Relaxed structures from a DFT study of one In atom on free-standing monolayer 1T-HfS2 with two S vacancies, one in each face and as close as they can be

They can include metastable forms and reference structures, such as a clean host or a free molecule. Learned potentials proposed many of the starting structures, and made any amorphous part.

A slab (Hf16InS30, net moment 1 μB), relaxed in r2SCAN+rVV10:
47
Lattice="14.5334 0 0 -7.2667 12.5863 0 0 0 17" pbc="T T F"
S 0.817 2.598 6.391
S 4.654 2.69 6.361
S 2.74 5.761 6.443
S -4.612 12 6.393
S -0.911 12.083 6.443
S 11.799 2.596 6.541
S 9.952 5.749 6.512
S -0.965 5.753 6.485
S -2.77 8.878 6.485
S 0.891 8.909 6.505
S 8.144 8.924 6.54
S 8.202 2.629 6.569
S 6.375 5.793 6.569
S 4.535 8.973 6.613
S 2.77 12.032 6.614
Hf 2.807 1.624 7.515
Hf -0.944 1.749 7.941
Hf 0.903 4.747 7.864
Hf 2.669 7.794 7.938
Hf -0.936 7.854 7.907
Hf -6.228 10.896 7.94
Hf -2.707 10.999 7.865
Hf 0.815 11.005 7.938
Hf 6.375 1.584 7.958
Hf 9.965 1.569 8.023
Hf 4.555 4.734 7.957
Hf 8.176 4.724 8.048
Hf 11.757 4.764 7.973
Hf 6.338 7.849 8.022
Hf 10.001 7.804 7.974
Hf 4.287 10.869 8.21
S 11.956 0.497 9.34
S 4.383 0.561 9.252
S 2.674 3.521 9.252
S 6.405 10.109 9.34
S 8.137 0.511 9.427
S -0.845 3.647 9.417
S 6.313 3.648 9.437
S -2.713 6.828 9.424
S 0.868 6.773 9.359
S 4.508 6.796 9.427
S -4.534 10.034 9.417
S -0.969 9.957 9.359
S 10.005 3.665 9.457
S 8.173 6.836 9.457
S 2.584 9.886 9.543
In 1.701 0.99 10.639

A slab (Hf16InS30, net moment 1 μB), relaxed in r2SCAN+rVV10:
47
Lattice="14.5334 0 0 -7.2667 12.5863 0 0 0 17" pbc="T T F"
S 0.881 2.569 6.406
S 11.75 2.599 6.42
S 4.613 2.666 6.399
S 9.938 5.74 6.42
S -0.945 5.752 6.416
S 2.749 5.765 6.409
S -2.76 8.897 6.416
S 0.9 8.913 6.448
S 8.124 8.88 6.42
S -4.603 12.069 6.406
S -0.902 12.089 6.409
S 8.173 2.621 6.518
S 6.354 5.771 6.517
S 4.532 8.981 6.57
S 2.774 12.025 6.571
Hf 2.847 1.646 7.679
Hf -0.982 1.788 7.812
Hf 0.909 4.746 7.827
Hf -0.939 7.851 7.836
Hf -6.212 10.846 7.811
Hf -2.703 11.005 7.827
Hf 9.948 1.58 7.946
Hf 11.747 4.773 7.876
Hf 2.66 7.794 7.896
Hf 6.34 7.83 7.945
Hf 10.004 7.791 7.876
Hf 0.811 10.997 7.896
Hf 6.383 1.567 7.965
Hf 4.546 4.748 7.964
Hf 8.164 4.716 7.987
Hf 4.274 10.861 8.168
S 4.437 0.527 9.271
S 11.954 0.514 9.278
S -0.885 3.637 9.333
S 2.673 3.583 9.27
S -2.724 6.821 9.342
S 0.855 6.778 9.31
S -0.971 9.941 9.311
S -4.561 10.005 9.332
S 6.42 10.1 9.278
S 8.157 0.502 9.397
S 6.339 3.663 9.413
S 10.011 3.667 9.379
S 4.512 6.817 9.396
S 8.178 6.841 9.379
S 2.584 9.885 9.509
In 0.114 0.061 10.601

A slab (Hf16InS30, net moment 1 μB), relaxed in r2SCAN+rVV10:
47
Lattice="14.5334 0 0 -7.2667 12.5863 0 0 0 17" pbc="T T F"
S 1.365 2.678 6.741
Hf -0.977 3.243 6.792
S 11.266 2.633 6.937
S 4.766 2.674 7.126
S -0.957 5.673 7.067
S 2.902 5.837 7.061
S 9.852 5.778 7.184
S -2.778 8.86 7.204
S 0.907 8.875 7.178
S -4.636 11.992 7.247
S -0.924 12.037 7.237
S 8.091 2.595 7.325
S 6.387 5.793 7.284
S 8.122 8.899 7.257
S 2.75 11.957 7.343
S 4.555 9.017 7.358
Hf 2.984 1.676 8.319
Hf 1.126 4.714 8.407
Hf 11.615 4.662 8.589
Hf -0.918 7.728 8.564
Hf 2.701 7.781 8.624
Hf -2.69 10.944 8.627
Hf 9.939 1.525 8.741
Hf 4.587 4.775 8.701
Hf 10.018 7.737 8.707
Hf -6.188 10.782 8.737
Hf 0.815 10.928 8.656
In 14.025 0.825 8.773
Hf 6.413 1.538 8.796
Hf 8.128 4.694 8.787
Hf 6.32 7.86 8.752
Hf 4.258 10.898 9.021
S -0.829 3.343 9.336
S 4.424 0.502 10.024
S 2.698 3.536 9.965
S 0.904 6.694 9.981
S 11.788 0.501 10.127
S -2.716 6.745 10.07
S -0.955 9.841 10.078
S 6.391 10.083 10.12
S 8.135 0.42 10.19
S 6.322 3.65 10.188
S 9.981 3.633 10.185
S 4.502 6.799 10.181
S 8.169 6.814 10.177
S -4.502 9.913 10.174
S 2.548 9.815 10.259
